Relaxed crystal structures

Na2FeTeO6 (R3), relaxed in r2SCAN+U:
{"group": "R3", "cell": {"a": 5.182, "c": 15.808}, "sites": [["Na", "3a", 0, 0, 0], ["Na", "3a", 0, 0, 0.2803], ["Fe", "3a", 0, 0, 0.4772], ["Te", "3a", 0, 0, 0.8001], ["O", "9b", 0.0041, 0.3894, 0.0683], ["O", "9b", 0.0573, 0.712, 0.5402]]}

NaFe2O3 (C2/m), relaxed in r2SCAN+U:
{"group": "C2/m", "cell": {"a": 16.263, "b": 3.05, "c": 5.408, "beta": 108.56}, "sites": [["Na", "2a", 0, 0, 0], ["Na", "2d", 0, 0.5, 0.5], ["Fe", "4i", 0.1653, 0, 0.8247], ["Fe", "4i", 0.3332, 0, 0.6715], ["O", "4i", 0.1056, 0, 0.449], ["O", "4i", 0.2479, 0, 0.2217], ["O", "4i", 0.3995, 0, 0.0815]]}

Na2FeTeO6 (P-31c), relaxed in r2SCAN+U:
{"group": "P-31c", "cell": {"a": 5.1, "c": 10.441}, "sites": [["Na", "4f", "1/3", "2/3", 0.5349], ["Fe", "2c", "1/3", "2/3", 0.25], ["Te", "2a", 0, 0, 0.25], ["O", "12i", 0.0561, 0.3401, 0.1469]]}

Na2FeTeO6 (R3), relaxed in r2SCAN+U:
{"group": "R3", "cell": {"a": 5.1, "c": 15.812}, "sites": [["Na", "3a", 0, 0, 0], ["Na", "3a", 0, 0, 0.2819], ["Fe", "3a", 0, 0, 0.4754], ["Te", "3a", 0, 0, 0.8023], ["O", "9b", 0.0113, 0.3916, 0.0707], ["O", "9b", 0.0546, 0.7199, 0.5407]]}

Na2FeTeO6 (C2), relaxed in r2SCAN+U:
{"group": "C2", "cell": {"a": 5.266, "b": 8.819, "c": 10.624, "beta": 91.73}, "sites": [["Na", "4c", 0.002, 0, 0.2103], ["Na", "4c", 0.0017, 0.6687, 0.2952], ["Fe", "2a", 0, 0.3289, 0], ["Fe", "2b", 0, 0.0011, 0.5], ["Te", "2a", 0, 0.6662, 0], ["Te", "2b", 0, 0.339, 0.5], ["O", "4c", 0.1102, 0.1642, 0.6021], ["O", "4c", 0.1134, 0.4933, 0.1018], ["O", "4c", 0.1812, 0.7971, 0.1111], ["O", "4c", 0.186, 0.472, 0.6083], ["O", "4c", 0.1933, 0.8593, 0.5983], ["O", "4c", 0.1965, 0.1858, 0.0986]]}

Na2FeTeO6 (C2), relaxed in r2SCAN+U:
{"group": "C2", "cell": {"a": 5.184, "b": 8.826, "c": 10.584, "beta": 90.59}, "sites": [["Na", "4c", -0.0041, 0, 0.214], ["Na", "4c", -0.0013, 0.6677, 0.2952], ["Fe", "2a", 0, 0.3311, 0], ["Fe", "2b", 0, -0.0006, 0.5], ["Te", "2a", 0, 0.667, 0], ["Te", "2b", 0, 0.3346, 0.5], ["O", "4c", 0.1134, 0.1635, 0.6015], ["O", "4c", 0.1101, 0.495, 0.1028], ["O", "4c", 0.1774, 0.7988, 0.1114], ["O", "4c", 0.2021, 0.4752, 0.6015], ["O", "4c", 0.1929, 0.8625, 0.6016], ["O", "4c", 0.1901, 0.1869, 0.0994]]}

Na2FeO3 (C2), relaxed in HSE06:
{"group": "C2", "cell": {"a": 5.283, "b": 9.139, "c": 5.622, "beta": 108.99}, "sites": [["Fe", "2a", 0, 0.1667, 0], ["Fe", "2a", 0, 0.8322, 0], ["Na", "2a", 0, 0.5, 0], ["Na", "2b", 0, -0.0049, 0.5], ["Na", "2b", 0, 0.3424, 0.5], ["Na", "2b", 0, 0.6595, 0.5], ["O", "4c", 0.1904, 0.99, 0.2013], ["O", "4c", 0.2405, 0.695, 0.2012], ["O", "4c", 0.7742, 0.8157, 0.1961]]}

Na5Fe3O8 (P2/m), relaxed in r2SCAN+U:
{"group": "P2/m", "cell": {"a": 5.378, "b": 3.007, "c": 11.113, "beta": 107.61}, "sites": [["Fe", "1a", 0, 0, 0], ["Fe", "1e", 0.5, 0.5, 0], ["Fe", "1c", 0, 0, 0.5], ["Na", "1h", 0.5, 0.5, 0.5], ["Na", "2n", -0.012, 0.5, 0.2465], ["Na", "2m", 0.4922, 0, 0.2567], ["O", "2m", 0.2724, 0, 0.9002], ["O", "2n", 0.7697, 0.5, 0.8976], ["O", "2m", 0.2003, 0, 0.3947], ["O", "2n", 0.7966, 0.5, 0.4013]]}

Na7Fe3O10 (C2), relaxed in r2SCAN+U:
{"group": "C2", "cell": {"a": 5.346, "b": 15.506, "c": 5.674, "beta": 110.73}, "sites": [["Fe", "2a", 0, 0, 0], ["Fe", "2a", 0, 0.5967, 0], ["Fe", "2a", 0, 0.4004, 0], ["Na", "2a", 0, 0.1999, 0], ["Na", "2a", 0, 0.7945, 0], ["Na", "2b", 0, 0.4952, 0.5], ["Na", "2b", 0, 0.0905, 0.5], ["Na", "2b", 0, 0.9053, 0.5], ["Na", "2b", 0, 0.2964, 0.5], ["Na", "2b", 0, 0.6907, 0.5], ["O", "4c", 0.2858, 0.9974, 0.8051], ["O", "4c", 0.7766, 0.0806, 0.7995], ["O", "4c", 0.7475, 0.9098, 0.8214], ["O", "4c", 0.301, 0.1748, 0.7805], ["O", "4c", 0.3014, 0.8226, 0.7816]]}

Na7Fe3O10 (C2/m), relaxed in r2SCAN+U:
{"group": "C2/m", "cell": {"a": 5.53, "b": 14.907, "c": 5.614, "beta": 110.66}, "sites": [["Fe", "2a", 0, 0, 0], ["Fe", "4g", 0, 0.2007, 0], ["Na", "4g", 0, 0.4009, 0], ["Na", "2d", 0, 0.5, 0.5], ["Na", "4h", 0, 0.1064, 0.5], ["Na", "4h", 0, 0.306, 0.5], ["O", "4i", 0.1947, 0, 0.7991], ["O", "8j", 0.8046, 0.1004, 0.801], ["O", "8j", 0.2764, 0.2185, 0.7932]]}

Na5Fe3O8 (P-1), relaxed in r2SCAN+U:
{"group": "P-1", "cell": {"a": 10.681, "b": 3.078, "c": 5.566, "alpha": 91.09, "beta": 108.04, "gamma": 91.68}, "sites": [["Fe", "1a", 0, 0, 0], ["Fe", "2i", 0.2494, 0.4909, 0.0047], ["Na", "1d", 0.5, 0, 0], ["Na", "1g", 0, 0.5, 0.5], ["Na", "1h", 0.5, 0.5, 0.5], ["Na", "2i", 0.2399, -0.0098, 0.5055], ["O", "2i", 0.1257, 0.044, 0.8002], ["O", "2i", 0.3446, 0.495, 0.7972], ["O", "2i", 0.6524, 0.0625, 0.7847], ["O", "2i", 0.8826, 0.4984, 0.806]]}
